Relaxed structures: InAs/In0.3125Ga0.6875As0.25Sb0.75 on GaSb(110)

Each layer is strained to the substrate's lattice, and an alloy is one quasirandom cell.

A superlattice of the two layers (As40Ga22In42Sb24), relaxed in r2SCAN:
128
Lattice="8.6394 0 0 0 12.218 0 0 0 34.5428" pbc="T T T"
As 2.142 10.657 0.947
As 6.496 4.433 0.97
As 6.491 10.627 1.032
In 8.621 12.194 0.981
In 4.338 6.005 1.063
In 8.626 6.022 1.057
In 4.328 12.138 1.071
As 2.152 4.529 1.152
In 2.154 9.074 3.098
As 4.322 1.444 3.221
As 8.637 1.444 3.176
In 2.158 2.955 3.248
In 6.482 2.968 3.173
As 4.328 7.555 3.195
As 8.631 7.552 3.204
In 6.485 9.081 3.177
As 6.476 4.508 5.318
In 4.318 6.035 5.349
As 2.161 10.591 5.28
As 6.479 10.61 5.328
In 0.003 12.12 5.318
As 2.161 4.51 5.367
In 0 6.027 5.362
In 4.316 12.124 5.36
As 0 1.44 7.468
As 4.317 1.44 7.51
In 2.157 2.965 7.494
In 6.479 2.965 7.463
As 4.319 7.567 7.487
As 8.638 7.556 7.513
In 2.155 9.081 7.454
In 6.482 9.08 7.475
As 2.157 4.51 9.625
As 6.478 4.503 9.611
In 4.319 6.028 9.626
As 2.154 10.606 9.615
As 6.482 10.61 9.622
In 8.638 12.134 9.626
In 8.636 6.031 9.674
In 4.318 12.124 9.662
In 2.159 2.959 11.745
In 6.477 2.96 11.748
As 4.317 1.438 11.816
As 8.638 1.444 11.777
As 8.637 7.545 11.848
As 4.318 7.566 11.765
In 2.153 9.082 11.773
In 6.483 9.078 11.766
As 2.17 4.493 13.878
As 6.466 4.489 13.895
In 4.318 6.018 13.897
As 2.157 10.625 13.922
As 6.478 10.632 13.896
In 8.638 12.133 13.934
In 8.637 5.994 14.01
In 4.317 12.15 13.996
In 2.157 2.964 16.008
As 4.323 7.6 15.994
In 2.144 9.069 16.048
In 6.492 9.083 16.012
As 8.635 1.472 16.068
In 6.479 2.982 16.05
As 4.32 1.422 16.202
As 8.631 7.551 16.172
Sb 2.026 4.691 18.206
In 4.311 6.248 18.24
Ga 4.314 12.209 18.232
In 0.009 0.118 18.329
Sb 6.606 4.685 18.288
Ga 0.004 6.362 18.345
Sb 6.433 10.668 18.316
Sb 2.21 10.651 18.373
Sb 4.299 1.413 20.442
In 6.569 3.02 20.531
In 2.078 3.075 20.455
As 0.015 7.788 20.459
Ga 6.585 9.197 20.506
As 0.03 1.465 20.609
Sb 4.313 7.82 20.557
Ga 2.065 9.283 20.654
Ga 8.628 6.355 22.518
Sb 2.136 4.835 22.59
Ga 4.356 6.223 22.628
Sb 6.525 10.771 22.627
Ga 4.227 12.133 22.614
Ga 0.061 0.087 22.667
Sb 6.53 4.74 22.709
As 2.091 10.803 22.672
As 8.576 1.561 24.684
Sb 4.301 7.835 24.689
Ga 2.133 9.352 24.696
Sb 4.399 1.514 24.754
In 2.063 3.097 24.755
Ga 6.61 3.061 24.757
Sb 0.015 7.782 24.765
Ga 6.499 9.268 24.778
Sb 6.63 4.621 26.923
Ga 4.33 12.205 26.928
In 8.631 0.176 26.96
Sb 2.021 4.707 27.013
In 4.335 6.215 26.962
Ga -0.001 6.36 27.033
Sb 2.195 10.696 26.98
Sb 6.447 10.673 26.997
Sb 4.306 1.42 29.117
As 0.004 7.787 29.113
In 6.572 3.037 29.235
In 2.078 3.068 29.242
Ga 6.588 9.194 29.191
As 0.022 1.466 29.279
Sb 4.324 7.807 29.261
Ga 2.063 9.27 29.261
Ga 8.626 6.384 31.166
Ga 4.221 12.103 31.245
Ga 0.058 0.079 31.323
As 2.09 10.775 31.312
Sb 6.519 10.751 31.328
Sb 6.538 4.761 31.418
Sb 2.121 4.852 31.363
Ga 4.351 6.242 31.36
Sb 4.389 1.533 33.322
As 8.569 1.534 33.358
Sb 0.012 7.8 33.392
Ga 2.139 9.37 33.388
Ga 6.587 3.046 33.457
In 2.06 3.086 33.522
Sb 4.299 7.817 33.451
Ga 6.488 9.286 33.525
